Relaxed structures: Ti5Ge3O

In Ti5Ge3O, every O atom was replaced by C or Se. Each began in the structure of Ti5Ge3O, and the atoms and the lattice relaxed within its symmetry.

Ti5Ge3O (P63/mcm), relaxed in PBEsol (GPAW):
{"group": "P6_3/mcm", "cell": {"a": 7.456, "c": 5.178}, "sites": [["Ge", "6g", 0, 0.4046, 0.75], ["O", "2b", 0, 0, 0], ["Ti", "4d", "1/3", "2/3", 0], ["Ti", "6g", 0, 0.2345, 0.25]]}

Ti5Ge3O (P63/mcm), relaxed in N12 (VASP):
{"group": "P6_3/mcm", "cell": {"a": 7.427, "c": 5.155}, "sites": [["Ge", "6g", 0, 0.4058, 0.75], ["O", "2b", 0, 0, 0], ["Ti", "4d", "1/3", "2/3", 0], ["Ti", "6g", 0, 0.2335, 0.25]]}

Ti5Ge3C (P63/mcm), relaxed in PBEsol (GPAW):
{"group": "P6_3/mcm", "cell": {"a": 7.491, "c": 5.224}, "sites": [["C", "2b", 0, 0, 0], ["Ge", "6g", 0, 0.4044, 0.75], ["Ti", "4d", "1/3", "2/3", 0], ["Ti", "6g", 0, 0.2272, 0.25]]}

Ti5Ge3C (P63/mcm), relaxed in N12 (VASP):
{"group": "P6_3/mcm", "cell": {"a": 7.457, "c": 5.187}, "sites": [["C", "2b", 0, 0, 0], ["Ge", "6g", 0, 0.4046, 0.75], ["Ti", "4d", "1/3", "2/3", 0], ["Ti", "6g", 0, 0.2266, 0.25]]}

Ti5Ge3Se (P63/mcm), relaxed in PBEsol (GPAW):
{"group": "P6_3/mcm", "cell": {"a": 7.7, "c": 5.468}, "sites": [["Ge", "6g", 0, 0.3966, 0.75], ["Se", "2b", 0, 0, 0], ["Ti", "4d", "1/3", "2/3", 0], ["Ti", "6g", 0, 0.2712, 0.25]]}

Ti5Ge3Se (P63/mcm), relaxed in N12 (VASP):
{"group": "P6_3/mcm", "cell": {"a": 7.658, "c": 5.431}, "sites": [["Ge", "6g", 0, 0.3971, 0.75], ["Se", "2b", 0, 0, 0], ["Ti", "4d", "1/3", "2/3", 0], ["Ti", "6g", 0, 0.2695, 0.25]]}
